Relaxed surfaces of Si2O3Cl2 (C2)

Miller indices refer to the conventional cell with roughly a = 8.8 Å, b = 4.8 Å, c = 7.1 Å, beta = 92.1°. A slab's termination, or an adsorbate's site, needn't be the most stable one. Unless it was free, the lattice is the bulk crystal's, which may come from another functional.

A (001) slab (4 Cl, 6 O and 4 Si atoms), relaxed in r2SCAN+rVV10:
14
Lattice="4.831 0 0 -2.4155 4.3958 0 0 0 25.6441" pbc="T T F"
Cl 1.762 3.084 6.828
Si 2.41 2.961 8.737
O 3.614 1.894 8.803
O -1.882 4.393 9.25
O 1.199 2.497 9.697
Si -0.006 1.429 9.764
Cl -0.66 1.307 11.669
Cl 1.755 2.831 13.975
O 3.614 1.641 15.947
Si 2.41 2.709 15.88
O -1.882 4.141 16.394
O 1.199 2.244 16.841
Si -0.005 1.177 16.907
Cl 4.177 1.054 18.816

A (001) slab (6 Cl, 9 O and 6 Si atoms), relaxed in r2SCAN+rVV10 with the first 7 atoms held:
21
Lattice="4.831 0 0 -2.4155 4.3958 0 0 0 32.7296" pbc="T T F"
Cl 1.722 2.841 13.946
Si 2.415 2.707 15.849
O 3.619 1.614 15.882
O -1.83 4.138 16.365
O 1.204 2.266 16.847
Si 0 1.173 16.881
Cl 4.137 1.039 18.784
Cl 1.762 3.084 6.828
Si 2.41 2.961 8.737
O 3.614 1.894 8.803
O -1.882 4.393 9.25
O 1.199 2.497 9.697
Si -0.006 1.429 9.764
Cl -0.66 1.307 11.669
Cl 1.755 2.573 21.06
O 3.614 1.383 23.032
Si 2.41 2.451 22.966
O -1.882 3.883 23.48
O 1.199 1.987 23.926
Si -0.005 0.919 23.993
Cl 4.177 0.797 25.901
